Relaxed point defects in Sc3In2Cu5O10 (C2221)

Each is one defect in a periodic cell, named by the atoms that it adds and removes. Nearby atoms may have rearranged, and its site needn't be the most stable one. Unless it was free, the lattice is the bulk crystal's, which may come from another functional.

Sc in place of one O atom (Cu30In12O59Sc19, charge -1), relaxed in r2SCAN:
120
Lattice="0 0 11.4432 -8.4624 -8.1329 0 8.4624 -8.1329 0" pbc="T T T"
Cu 4.577 -8.196 0.001
Cu 1.919 -6.574 0
Cu 4.642 -4.885 0.038
Cu 1.899 -3.212 0.036
Cu -0.854 -1.56 0.017
Cu -0.366 -14.283 0.086
Cu -0.386 -11.824 0.096
Cu 1.63 -13.05 0.588
O 4.895 -11.551 1.528
O -3.565 -6.359 1.53
O -3.89 -9.714 1.798
O 1.634 -9.48 1.8
O -6.839 -8.421 1.802
O -1.011 -8.189 1.8
O 4.574 -8.192 1.82
O 1.903 -6.502 1.829
O -0.97 -4.883 1.78
O -1.021 -1.58 1.829
O -1.014 -14.696 1.915
O -1.01 -11.343 1.909
O 4.62 -4.89 1.857
O 1.893 -3.27 1.855
In 2.629 -11.446 2.431
In -5.824 -6.463 2.442
Sc 5.538 -9.818 2.796
Sc -2.917 -8.086 2.77
In -0.045 -6.528 2.811
In -0.048 -3.246 2.83
Sc -0.138 -13.019 2.91
In -2.891 -11.36 2.891
Sc -0.084 -9.785 2.949
Sc -5.729 -9.728 2.922
Sc 2.736 -8.175 2.933
In 5.571 -6.543 2.905
Sc -2.899 -4.892 2.919
Sc 2.765 -4.89 2.885
Sc 8.377 -8.112 2.966
O 3.673 -9.889 3.778
O -4.783 -8.014 3.756
O -1.984 -6.526 3.85
O -4.749 -4.886 3.79
O -4.796 -11.38 3.921
O -2.005 -9.626 3.893
O 6.452 -8.274 3.909
O 3.658 -6.525 3.938
O 0.908 -4.893 3.92
O -1.987 -3.255 3.854
O 0.805 -14.608 3.98
O -1.934 -13.016 4.019
O 0.812 -11.422 3.967
O 0.871 -8.137 3.952
O 0.872 -1.629 3.955
Cu -4.708 -7.924 5.622
Cu -4.817 -4.876 5.635
Cu -4.7 -11.379 5.733
Cu 3.723 -9.96 5.651
Cu -1.998 -9.617 5.712
Cu 6.532 -8.218 5.722
Cu -1.94 -6.629 5.67
Cu 0.953 -4.89 5.742
Cu -1.915 -3.181 5.671
Cu 0.9 -14.433 5.845
Cu 0.924 -11.593 5.83
Cu 0.911 -8.073 5.759
Cu 3.72 -6.555 5.759
Cu 0.848 -1.639 5.762
Cu -1.738 -13.016 5.871
O 3.764 -9.841 7.52
O -1.93 -9.727 7.528
O 6.614 -8.097 7.534
O -4.656 -8.001 7.492
O -1.818 -6.565 7.497
O -4.732 -4.867 7.499
O -1.817 -3.214 7.5
O -4.646 -11.373 7.552
O 0.96 -8.122 7.571
O 3.81 -6.553 7.574
O 0.937 -4.873 7.564
O 0.9 -1.609 7.572
O 0.961 -14.514 7.735
O -1.792 -13.007 7.727
O 0.979 -11.536 7.727
In -2.772 -4.888 8.415
In -5.627 -9.714 8.527
Sc 2.842 -8.161 8.534
Sc -2.802 -8.129 8.535
Sc -0.001 -16.205 8.602
Sc -2.765 -11.379 8.63
Sc 2.852 -11.407 8.627
In 0.004 -9.786 8.59
In 5.674 -9.742 8.572
Sc -5.623 -6.469 8.615
Sc 0.039 -6.505 8.588
Sc 5.698 -6.503 8.632
In 2.858 -4.885 8.608
Sc 0.045 -3.238 8.6
In 0.025 -13.011 9.208
O 1.964 -9.757 9.605
O -3.759 -9.69 9.601
O -6.565 -8.084 9.6
O -0.941 -8.059 9.602
O 4.646 -8.147 9.622
O 1.888 -6.566 9.61
O -0.895 -4.878 9.574
O 1.88 -3.234 9.646
O -0.862 -1.648 9.634
O -3.698 -6.438 9.697
O 4.753 -4.873 9.661
O -1.115 -14.955 9.768
O 4.764 -11.501 9.752
O -1.132 -11.104 9.791
O 2.541 -13.008 10.008
Cu -3.148 -7.282 11.347
Cu 5.365 -10.566 11.374
Cu -3.856 -9.693 11.42
Cu 1.757 -9.564 11.416
Cu -6.784 -8.255 11.415
Cu -0.889 -8.163 11.424
Sc -4.326 -4.859 11.364
Cu -0.936 -4.884 11.398

Sc in place of one O atom (Cu30In12O59Sc19, charge -3), relaxed in r2SCAN:
120
Lattice="0 0 11.4432 -8.4624 -8.1329 0 8.4624 -8.1329 0" pbc="T T T"
Cu 4.673 -4.881 0.04
Cu 1.871 -3.226 0.014
Cu -0.469 -14.27 0.093
Cu -0.414 -11.829 0.097
Cu 4.452 -8.062 0.052
Cu -0.737 -1.633 0.054
Cu 1.559 -13.066 0.598
O 4.87 -11.566 1.502
O -3.557 -6.408 1.518
O -3.888 -9.738 1.792
O 1.63 -9.481 1.811
O -6.859 -8.429 1.79
O -1.01 -8.204 1.804
O 1.878 -6.523 1.829
O -0.976 -4.887 1.786
O 1.859 -3.282 1.838
O -1.057 -14.72 1.938
O -1.039 -11.331 1.921
O 4.55 -8.168 1.893
O 4.62 -4.9 1.863
O -1.013 -1.608 1.88
In 2.629 -11.465 2.392
In -5.837 -6.48 2.416
Sc 5.523 -9.837 2.744
Sc -2.927 -8.095 2.758
In -0.059 -6.538 2.815
Sc 2.744 -4.897 2.836
Sc -0.144 -13.025 2.868
In -2.908 -11.372 2.913
Sc -5.742 -9.741 2.879
Sc -2.913 -4.889 2.884
In -0.079 -3.262 2.876
Sc -0.089 -9.801 2.963
Sc 2.735 -8.193 2.961
Sc 8.346 -8.135 2.961
In 5.555 -6.558 2.958
O -4.794 -8.032 3.731
O 3.668 -9.908 3.791
O -2 -6.532 3.845
O -4.759 -4.912 3.754
O 0.808 -14.615 3.931
O -4.829 -11.389 3.907
O -2.018 -9.63 3.902
O 6.437 -8.309 3.945
O 3.613 -6.5 3.921
O 0.901 -4.905 3.917
O -2.03 -3.273 3.904
O 0.89 -1.639 3.931
O -1.94 -13.021 4.023
O 0.782 -11.434 3.981
O 0.85 -8.145 3.959
Cu -4.69 -7.958 5.59
Cu -4.821 -4.883 5.593
Cu -4.743 -11.379 5.722
Cu 3.762 -9.946 5.674
Cu -1.993 -9.618 5.72
Cu -1.949 -6.626 5.668
Cu 3.652 -6.492 5.723
Cu 0.977 -4.893 5.738
Cu -1.969 -3.113 5.742
Cu 0.929 -1.645 5.72
Cu 0.905 -14.433 5.78
Cu 0.913 -11.598 5.845
Cu 6.469 -8.328 5.776
Cu 0.898 -8.069 5.764
Cu -1.714 -13.003 5.867
O -4.612 -11.362 7.537
O -1.89 -9.71 7.532
O -4.619 -8.031 7.452
O -1.821 -6.539 7.495
O 3.809 -6.49 7.512
O -4.73 -4.872 7.451
O 0.977 -1.601 7.506
O 3.763 -9.822 7.551
O 0.954 -8.096 7.571
O 6.588 -8.146 7.601
O 0.977 -4.867 7.553
O -1.823 -3.142 7.578
O 0.973 -14.517 7.661
O -1.752 -12.965 7.715
O 0.996 -11.531 7.739
In -2.761 -4.852 8.412
In -5.604 -9.717 8.537
Sc -2.784 -8.115 8.529
Sc 2.889 -8.136 8.506
Sc -5.618 -6.484 8.537
Sc 0.03 -16.216 8.556
Sc -2.731 -11.363 8.627
Sc 2.906 -11.386 8.614
In 0.045 -9.766 8.607
Sc 0.056 -6.471 8.592
Sc 5.709 -6.481 8.6
In 2.892 -4.883 8.626
Sc 0.063 -3.2 8.552
In 5.743 -9.637 9.057
In 0.078 -13.015 9.202
O -3.727 -9.685 9.594
O 1.995 -9.74 9.614
O -6.515 -8.062 9.578
O -0.927 -8.038 9.608
O 1.864 -6.538 9.607
O -0.866 -4.852 9.569
O 1.931 -3.248 9.627
O -1.066 -14.926 9.731
O 4.493 -7.742 9.672
O -3.733 -6.526 9.69
O 4.794 -4.808 9.662
O -0.463 -1.605 9.677
O -1.095 -11.083 9.798
O -3.873 -3.739 9.837
O 2.362 -13.127 9.952
Cu 5.266 -10.53 11.34
Cu -3.11 -7.335 11.342
Sc -4.435 -5.01 11.286
Cu -3.848 -9.719 11.411
Cu 1.817 -9.508 11.423
Cu -6.767 -8.261 11.398
Cu -0.851 -8.143 11.427
Cu 1.93 -6.608 11.437
Cu -0.89 -4.83 11.397

Sc in place of one O atom (Cu30In12O59Sc19, charge +2, atomic moments summing to 0.8 μB), loosely relaxed in r2SCAN:
120
Lattice="0 0 11.4432 -8.4624 -8.1329 0 8.4624 -8.1329 0" pbc="T T T"
Cu 4.725 -11.392 0.02
Cu 1.913 -9.697 0.011
Cu -0.985 -8.136 0.043
Cu 1.906 -6.569 0.041
Cu -0.964 -4.882 0.041
Cu -0.982 -1.634 0.044
Cu -3.775 -9.699 0.059
Cu 1.918 -3.083 0.124
Cu 6.621 -6.579 0.176
Cu -6.001 -8.359 0.41
O -0.29 -14.773 1.428
O 1.792 -13.088 1.483
O -0.89 -11.461 1.791
O 4.769 -11.463 1.839
O 1.841 -9.779 1.832
O 4.527 -8.402 1.807
O -3.555 -6.569 1.803
O 4.519 -4.751 1.803
O -3.761 -9.765 1.883
O -0.95 -8.239 1.863
O 1.914 -6.559 1.869
O -0.974 -4.908 1.862
O 1.915 -3.237 1.933
O -0.979 -1.618 1.868
In -5.651 -6.741 2.536
In 5.542 -6.568 2.558
Sc 0.047 -13.101 2.807
In 2.829 -11.484 2.815
In -2.782 -11.457 2.892
Sc -0.004 -9.832 2.865
Sc 5.602 -9.815 2.907
Sc -2.79 -8.177 2.933
Sc 2.79 -8.209 2.944
Sc 8.379 -8.152 2.921
In -0.009 -6.558 2.887
Sc -2.833 -4.958 2.934
Sc 2.784 -4.941 2.931
In -0.016 -3.263 2.913
Sc -5.542 -9.869 3.037
O 0.945 -14.707 3.827
O -1.814 -13.203 3.79
O 0.931 -11.517 3.835
O 6.569 -8.114 3.833
O -4.785 -5.063 3.803
O -1.837 -9.811 3.933
O 3.749 -9.831 3.931
O -4.672 -8.211 3.93
O 0.925 -8.25 3.933
O 3.761 -6.566 3.862
O -1.938 -3.289 3.945
O 0.999 -1.51 3.892
O -4.704 -11.464 3.981
O -1.91 -6.559 3.959
O 0.941 -4.906 3.963
Cu 1.005 -14.738 5.676
Cu -1.907 -13.216 5.656
Cu 1.023 -11.449 5.668
Cu 3.695 -9.781 5.744
Cu 6.593 -7.954 5.688
Cu 3.861 -6.56 5.694
Cu -4.843 -5.012 5.667
Cu -4.739 -11.344 5.785
Cu -1.896 -9.715 5.757
Cu 0.932 -8.168 5.758
Cu -4.779 -8.126 5.762
Cu -1.881 -6.568 5.777
Cu 0.906 -4.873 5.784
Cu -1.866 -3.248 5.758
Cu 1.022 -1.453 5.754
O 0.967 -14.682 7.536
O -1.943 -13.024 7.506
O 0.991 -11.358 7.507
O 3.812 -6.512 7.541
O -4.778 -4.858 7.521
O -4.714 -11.318 7.603
O -1.939 -9.722 7.58
O 3.714 -9.747 7.563
O -4.735 -8.089 7.61
O 0.948 -8.058 7.581
O 6.646 -8.001 7.558
O -1.854 -6.523 7.6
O 0.896 -4.828 7.614
O -1.83 -3.207 7.576
O 0.937 -1.541 7.614
In -0.019 -12.988 8.455
Sc 2.826 -11.347 8.546
Sc -5.626 -6.47 8.538
Sc -0.003 -16.241 8.615
Sc -2.837 -11.352 8.562
In -0.004 -9.721 8.598
In 5.65 -9.706 8.571
Sc -2.818 -8.104 8.619
Sc 2.815 -8.093 8.565
Sc 0 -6.474 8.647
Sc 5.615 -6.466 8.602
In -2.824 -4.857 8.577
In 2.812 -4.846 8.62
In -5.662 -9.684 8.714
Sc 0.007 -3.211 8.65
O -0.966 -11.388 9.59
O 4.662 -11.366 9.637
O 1.928 -9.739 9.628
O 4.678 -8.076 9.594
O -3.806 -6.506 9.609
O 4.751 -4.839 9.604
O 1.837 -13.082 9.736
O -3.723 -9.725 9.675
O -0.97 -8.073 9.659
O 1.883 -6.521 9.651
O -0.908 -4.836 9.657
O 1.849 -3.177 9.737
O -0.913 -1.571 9.656
O -0.757 -14.608 9.847
O -6.669 -7.861 9.93
Sc 0.928 -14.435 11.256
Cu 2.334 -12.079 11.358
Cu -0.933 -11.413 11.412
Cu 4.656 -8.13 11.434
Cu -3.645 -6.614 11.423
Cu 4.728 -4.914 11.432

Sc in place of one O atom (Cu30In12O59Sc19, charge +4, atomic moments summing to 0.7 μB), loosely relaxed in r2SCAN:
120
Lattice="0 0 11.4432 -8.4624 -8.1329 0 8.4624 -8.1329 0" pbc="T T T"
Cu -0.887 -14.634 0.032
Cu -0.925 -11.381 0.043
Cu 4.739 -11.312 0.049
Cu 1.898 -9.693 0.041
Cu -3.785 -9.643 0.041
Cu 4.665 -8.151 0.044
Cu -0.99 -8.127 0.034
Cu 1.922 -6.487 0.03
Cu 4.678 -4.874 0.024
Cu 2.333 -4.002 0.01
Cu 6.601 -9.632 0.05
Cu -6.129 -7.517 0.177
O -0.476 -1.479 1.452
O 1.954 -3.079 1.665
O 1.809 -12.921 1.782
O -3.576 -6.458 1.794
O 1.929 -6.474 1.844
O -0.938 -4.813 1.779
O 4.689 -4.838 1.837
O -0.906 -14.615 1.854
O -0.873 -11.369 1.863
O 4.744 -11.336 1.861
O -3.76 -9.683 1.864
O 1.865 -9.675 1.865
O -0.954 -8.141 1.859
O 4.677 -8.141 1.867
In -5.616 -6.504 2.657
In 0.051 -3.177 2.8
Sc 0.011 -12.986 2.915
In 2.793 -11.356 2.89
In -2.774 -11.35 2.887
Sc 0.001 -9.728 2.901
Sc -2.784 -8.086 2.916
Sc 2.783 -8.092 2.916
Sc 8.393 -8.065 2.927
In -0.007 -6.465 2.875
In 5.632 -6.485 2.899
Sc 2.834 -4.869 2.865
Sc -2.787 -4.843 2.879
Sc -5.521 -9.813 2.978
Sc 5.52 -9.74 2.967
O 0.975 -14.68 3.843
O -4.682 -4.9 3.845
O -1.843 -3.142 3.837
O 1.022 -1.487 3.815
O -1.845 -13.013 3.943
O -4.729 -11.394 3.931
O 0.892 -11.367 3.932
O -1.863 -9.686 3.938
O 3.76 -9.693 3.947
O 6.628 -8.206 3.901
O -4.728 -8.11 3.851
O 0.954 -8.118 3.927
O 3.708 -6.456 3.923
O -1.907 -6.439 3.933
O 0.995 -4.792 3.865
Cu 1.043 -14.802 5.69
Cu -4.807 -8.062 5.691
Cu -4.724 -4.927 5.679
Cu 1.01 -4.842 5.694
Cu -1.836 -3.117 5.678
Cu 0.986 -1.482 5.68
Cu -1.896 -13.007 5.766
Cu -4.743 -11.427 5.764
Cu 0.923 -11.337 5.752
Cu -1.895 -9.708 5.764
Cu 3.734 -9.699 5.773
Cu 6.678 -8.222 5.755
Cu 0.979 -8.121 5.757
Cu -1.885 -6.519 5.757
Cu 3.715 -6.518 5.758
O -4.731 -8.097 7.545
O 0.94 -4.889 7.53
O -4.73 -4.849 7.514
O -1.865 -3.204 7.518
O 0.924 -1.602 7.533
O 0.987 -14.751 7.554
O -1.933 -13.024 7.588
O -4.712 -11.41 7.598
O 0.962 -11.387 7.575
O -1.944 -9.767 7.589
O 3.714 -9.761 7.593
O 0.957 -8.102 7.586
O 6.625 -8.147 7.599
O 3.797 -6.571 7.583
O -1.873 -6.545 7.579
Sc -0.001 -3.287 8.421
Sc -5.589 -6.429 8.451
In -0.004 -13.036 8.59
Sc -2.816 -11.384 8.626
Sc 2.801 -11.364 8.606
In -0.01 -9.753 8.637
In 5.63 -9.759 8.619
In -5.64 -9.742 8.579
Sc -2.825 -8.145 8.597
Sc 2.809 -8.142 8.604
Sc 8.458 -8.131 8.578
Sc -0.009 -6.525 8.598
Sc 5.643 -6.507 8.609
In -2.816 -4.884 8.589
In 2.818 -4.916 8.6
O -0.937 -14.702 9.646
O 1.935 -13.069 9.597
O -3.834 -6.554 9.614
O -0.88 -4.839 9.578
O -0.977 -11.402 9.666
O 4.683 -11.403 9.67
O 1.929 -9.766 9.663
O -3.763 -9.746 9.655
O -0.985 -8.082 9.65
O 4.691 -8.103 9.668
O 1.85 -6.533 9.655
O 4.728 -4.891 9.656
O 1.712 -3.154 9.798
O -0.744 -1.688 9.798
O -6.778 -8.393 9.994
Sc 0.815 -1.766 11.182
Cu 1.868 -13.076 11.414
Cu -3.75 -6.582 11.434
Cu -0.897 -4.84 11.399

Sc in place of one Cu atom (Cu29In12O60Sc19, charge +2), loosely relaxed in r2SCAN:
120
Lattice="0 0 11.4432 -8.4624 -8.1329 0 8.4624 -8.1329 0" pbc="T T T"
Cu -1.005 -11.454 0.03
Cu 4.723 -11.463 0.015
Sc 3.026 -9.204 0.038
Cu -1.077 -8.066 0.011
Cu 5.282 -7.646 0.002
Cu -3.705 -6.577 0.004
Cu 1.873 -6.528 0.003
Cu 1.857 -3.258 0.01
O 4.493 -8.285 1.649
O 1.966 -9.665 1.668
O -0.909 -14.642 1.817
O 1.824 -13.021 1.818
O -0.917 -11.419 1.841
O 4.701 -11.408 1.812
O -3.791 -9.733 1.824
O -6.635 -8.18 1.816
O -0.982 -8.168 1.824
O 1.918 -6.559 1.819
O -3.729 -6.518 1.831
O -0.997 -4.888 1.802
O 4.659 -4.902 1.794
O 1.899 -3.274 1.824
O -1 -1.582 1.801
Sc -5.658 -9.764 2.848
Sc -0.022 -9.77 2.779
Sc 5.622 -9.785 2.837
In 5.619 -6.524 2.82
Sc 2.8 -4.876 2.845
In -0.022 -3.254 2.849
Sc -0.016 -13.018 2.912
In -2.834 -11.383 2.886
In 2.798 -11.394 2.874
Sc -2.839 -8.153 2.881
In -5.658 -6.533 2.857
In -0.026 -6.526 2.859
Sc -2.843 -4.917 2.893
Sc -0.014 -0.014 2.869
Sc 2.789 -8.123 3.04
O 6.518 -8.177 3.843
O 0.872 -14.655 3.901
O -1.879 -13.039 3.92
O -4.766 -11.407 3.87
O 0.898 -11.339 3.882
O -1.824 -9.73 3.893
O 3.772 -9.74 3.897
O -4.701 -8.191 3.896
O 0.918 -8.219 3.899
O -1.938 -6.518 3.903
O 3.734 -6.505 3.888
O -4.694 -4.892 3.928
O 0.96 -4.908 3.906
O -1.955 -3.25 3.862
O 0.933 -1.6 3.878
Cu 0.894 -14.699 5.724
Cu -1.927 -13.075 5.747
Cu -4.728 -11.42 5.69
Cu 0.955 -11.25 5.722
Cu -1.8 -9.718 5.733
Cu 3.713 -9.742 5.724
Cu 0.885 -8.237 5.739
Cu -4.672 -8.133 5.721
Cu 6.517 -8.101 5.684
Cu -1.912 -6.565 5.724
Cu 3.796 -6.515 5.715
Cu 0.949 -4.891 5.738
Cu -1.922 -3.244 5.686
Cu 0.894 -1.576 5.701
Cu -4.704 -4.879 5.761
O 0.956 -14.672 7.548
O -4.682 -11.396 7.519
O 3.706 -9.778 7.55
O -4.69 -8.091 7.546
O 6.55 -8.088 7.529
O -1.856 -6.556 7.544
O 3.796 -6.541 7.542
O -1.877 -3.254 7.519
O 0.885 -1.633 7.527
O -1.934 -13.046 7.568
O 0.977 -11.317 7.571
O -1.885 -9.77 7.564
O 0.93 -8.134 7.571
O -4.756 -4.863 7.583
O 0.903 -4.899 7.56
Sc 2.805 -8.119 8.433
Sc -2.823 -11.379 8.549
Sc -0.008 -0.007 8.536
In -0.003 -13.018 8.558
Sc 2.81 -11.4 8.588
In -5.649 -9.755 8.578
In 5.63 -9.745 8.575
Sc -2.824 -8.148 8.559
Sc -5.645 -6.52 8.605
Sc -0.021 -6.505 8.583
Sc 5.635 -6.513 8.604
In -2.823 -4.905 8.567
In 2.816 -4.884 8.597
Sc -0.009 -3.252 8.559
In 0.013 -9.746 8.717
O -0.965 -14.696 9.619
O 1.906 -13.004 9.621
O -3.717 -9.771 9.607
O -6.631 -8.102 9.61
O -0.973 -8.078 9.639
O -3.78 -6.551 9.621
O 1.868 -6.58 9.631
O -0.909 -4.875 9.605
O 4.738 -4.889 9.607
O 1.832 -3.254 9.632
O -0.918 -1.619 9.597
O -0.979 -11.412 9.651
O 4.665 -11.378 9.657
O 4.555 -8.168 9.738
O 2.042 -9.688 9.797
Cu -0.921 -14.688 11.438
Cu 1.861 -13.058 11.436
Cu -3.722 -9.708 11.436
Cu -6.645 -8.136 11.434
Cu 4.752 -4.959 11.418
Cu -0.965 -4.893 11.42
Cu -0.945 -1.531 11.419

Sc in place of one Cu atom (Cu29In12O60Sc19, charge +1, atomic moments summing to 0.8 μB), loosely relaxed in r2SCAN:
120
Lattice="0 0 11.4432 -8.4624 -8.1329 0 8.4624 -8.1329 0" pbc="T T T"
Cu 4.718 -11.57 0.018
Cu -1.021 -11.451 0.024
Cu -3.721 -9.721 0.038
Sc 3.019 -9.288 0.038
Cu -6.652 -8.139 0.023
Cu -1.067 -8.07 0.024
Cu -3.719 -6.554 0.047
Cu 1.859 -3.251 0.026
Cu 5.215 -7.433 0.101
O 4.316 -8.592 1.496
O 1.878 -9.716 1.642
O -0.681 -14.614 1.786
O 1.859 -13.011 1.823
O 4.722 -11.472 1.818
O -0.919 -11.412 1.837
O -6.614 -8.186 1.847
O -0.987 -8.159 1.835
O 1.935 -6.539 1.804
O -0.993 -4.885 1.813
O 4.582 -4.707 1.78
O 1.897 -3.265 1.843
O -0.97 -1.57 1.799
O -3.782 -9.698 1.865
O -3.714 -6.519 1.872
In 5.669 -6.476 2.527
Sc -0.004 -9.773 2.753
Sc 5.623 -9.766 2.776
Sc 0.003 -13.016 2.915
In -2.828 -11.361 2.926
In 2.812 -11.389 2.87
Sc -5.652 -9.763 2.865
Sc -2.829 -8.142 2.924
Sc 8.443 -8.124 2.9
In -5.652 -6.534 2.868
In -0.002 -6.523 2.85
Sc -2.826 -4.911 2.931
Sc 2.819 -4.878 2.88
In -0.019 -3.24 2.853
Sc 2.81 -8.139 2.976
O 6.477 -8.134 3.787
O 3.804 -6.544 3.808
O 0.901 -14.646 3.937
O -1.893 -13.079 3.853
O -4.777 -11.385 3.92
O 0.913 -11.33 3.874
O -1.808 -9.724 3.917
O 3.787 -9.746 3.888
O -4.691 -8.186 3.937
O 0.942 -8.219 3.878
O -1.905 -6.514 3.935
O -4.69 -4.896 3.937
O 0.95 -4.9 3.912
O -1.956 -3.219 3.864
O 0.942 -1.594 3.9
Cu 0.935 -14.694 5.75
Cu -1.977 -13.15 5.684
Cu -4.771 -11.362 5.729
Cu 0.958 -11.259 5.705
Cu 3.769 -9.737 5.715
Cu 0.878 -8.243 5.717
Cu 6.425 -8.07 5.659
Cu 3.896 -6.574 5.662
Cu 0.89 -4.881 5.739
Cu -1.93 -3.191 5.69
Cu 0.957 -1.613 5.722
Cu -1.794 -9.694 5.757
Cu -4.671 -8.137 5.769
Cu -1.89 -6.567 5.759
Cu -4.748 -4.919 5.761
O -1.963 -13.059 7.525
O -4.699 -11.369 7.543
O 0.962 -11.334 7.546
O 3.718 -9.786 7.541
O 6.521 -8.095 7.525
O 3.802 -6.566 7.51
O -1.888 -3.241 7.526
O 0.901 -1.646 7.544
O 0.98 -14.677 7.561
O -1.892 -9.755 7.582
O -4.691 -8.092 7.597
O 0.925 -8.132 7.555
O -1.865 -6.565 7.578
O -4.767 -4.888 7.583
O 0.876 -4.897 7.558
Sc 2.808 -8.132 8.438
In -0.019 -13.021 8.528
Sc -2.826 -11.383 8.538
Sc 8.446 -8.142 8.509
In 2.804 -4.895 8.548
Sc 2.796 -11.404 8.568
In -5.65 -9.752 8.636
In 5.617 -9.738 8.615
Sc -2.834 -8.154 8.606
Sc -5.651 -6.518 8.65
Sc -0.016 -6.51 8.596
Sc 5.618 -6.524 8.642
In -2.834 -4.9 8.56
Sc -0.019 -3.25 8.573
In 0.016 -9.756 8.708
O -0.953 -14.694 9.559
O 1.888 -12.995 9.622
O -0.99 -11.423 9.64
O -3.712 -9.783 9.648
O -6.649 -8.104 9.637
O 1.875 -6.579 9.608
O -0.921 -4.876 9.611
O 4.713 -4.871 9.566
O 1.824 -3.273 9.643
O -0.913 -1.609 9.593
O 4.643 -11.394 9.662
O 2.02 -9.722 9.746
O -0.964 -8.086 9.651
O -3.78 -6.544 9.657
O 4.51 -8.196 9.799
Cu -0.911 -14.7 11.399
Cu 1.874 -13.037 11.441
Cu 1.941 -6.507 11.426
Cu -0.977 -4.887 11.43
Cu 4.691 -4.889 11.397
Cu -0.871 -1.514 11.417

In in place of one O atom (Cu30In13O59Sc18, charge +1), relaxed in r2SCAN:
120
Lattice="0 0 11.4432 -8.4624 -8.1329 0 8.4624 -8.1329 0" pbc="T T T"
Cu -1.039 -14.682 0.033
Cu 1.872 -12.953 0.02
Cu 4.671 -11.39 0.047
Cu 1.855 -9.77 0.037
Cu -6.586 -8.179 0.045
Cu -1.1 -8.134 0.029
Cu 4.711 -8.075 0.046
Cu -3.729 -6.575 0.04
Cu 1.942 -6.476 0.049
Cu -3.655 -9.226 0.07
Cu 4.798 -5.405 0.054
In 2.001 -3.29 0.343
O 1.824 -12.979 1.836
O -0.925 -11.382 1.801
O -1.07 -5.01 1.765
O -1.062 -1.444 1.779
O -0.905 -14.629 1.854
O 4.72 -11.382 1.87
O 1.829 -9.735 1.856
O -3.829 -9.605 1.906
O -6.586 -8.178 1.866
O -0.971 -8.169 1.852
O 4.666 -8.172 1.873
O -3.739 -6.487 1.866
O 1.952 -6.493 1.873
O 4.649 -5.013 1.895
In 0.054 -3.236 2.539
In -2.875 -11.377 2.742
Sc -0.031 -13.004 2.881
In 2.804 -11.371 2.916
Sc -0.035 -9.768 2.89
Sc 5.652 -9.778 2.901
Sc 2.802 -8.189 2.867
Sc -2.797 -8.091 2.908
Sc 8.448 -8.13 2.878
In -5.662 -6.465 2.866
In -0.007 -6.512 2.888
Sc -2.811 -4.858 2.916
In 5.668 -6.556 2.959
Sc -5.61 -9.599 3.079
Sc 2.869 -5.046 3.09
O -4.83 -11.383 3.825
O -1.803 -3.248 3.826
O 0.885 -14.627 3.921
O -1.881 -12.963 3.908
O 0.86 -11.383 3.917
O -1.902 -9.754 3.874
O 3.775 -9.721 3.932
O 0.943 -8.175 3.922
O -1.919 -6.489 3.947
O -4.684 -4.868 3.948
O 0.963 -4.838 3.858
O 0.946 -1.606 3.86
O 6.621 -8.193 3.952
O -4.676 -8.073 3.98
O 3.71 -6.614 4.005
Cu -1.86 -12.992 5.719
Cu -4.801 -11.383 5.672
Cu 0.87 -11.381 5.739
Cu -1.91 -9.724 5.689
Cu 0.904 -4.821 5.682
Cu -1.812 -3.256 5.659
Cu 0.86 -1.633 5.686
Cu 0.92 -14.682 5.758
Cu 3.694 -9.68 5.759
Cu -4.697 -8.061 5.792
Cu 0.984 -8.141 5.758
Cu 6.628 -8.143 5.768
Cu -1.911 -6.555 5.762
Cu 3.687 -6.635 5.817
Cu -4.747 -4.919 5.769
O -1.92 -13.042 7.532
O -4.716 -11.39 7.515
O -1.931 -9.735 7.516
O 0.861 -4.907 7.508
O -1.937 -3.258 7.485
O 0.857 -1.605 7.515
O 0.95 -14.692 7.589
O 0.943 -11.387 7.56
O 3.671 -9.741 7.584
O -4.713 -8.102 7.608
O 0.954 -8.088 7.589
O 6.574 -8.092 7.583
O -1.888 -6.559 7.58
O 3.745 -6.548 7.625
O -4.787 -4.898 7.589
Sc -2.804 -11.389 8.431
Sc -0.07 -3.256 8.473
In -0.015 -13.03 8.612
Sc 2.794 -11.385 8.602
In -5.698 -9.764 8.58
In 5.602 -9.759 8.591
In -0.02 -9.746 8.604
Sc -2.835 -8.133 8.602
Sc 8.434 -8.142 8.599
Sc -5.67 -6.507 8.645
Sc -0.027 -6.504 8.593
Sc 5.627 -6.515 8.607
In -2.861 -4.892 8.588
In 2.765 -4.882 8.585
Sc 2.794 -8.139 8.661
O -0.986 -14.683 9.646
O -1.03 -11.386 9.603
O -3.698 -9.768 9.642
O -0.99 -8.098 9.642
O -0.93 -4.863 9.581
O 4.765 -4.884 9.632
O 1.699 -3.255 9.591
O -0.928 -1.653 9.591
O 1.897 -13.005 9.65
O 4.645 -11.391 9.659
O 1.889 -9.772 9.66
O -6.632 -8.129 9.663
O 4.669 -8.098 9.661
O -3.801 -6.554 9.656
O 1.824 -6.516 9.669
Cu -4.228 -11.377 10.837
Cu -0.988 -11.381 11.423
Cu -1.03 -4.984 11.391
Cu -1.013 -1.488 11.403
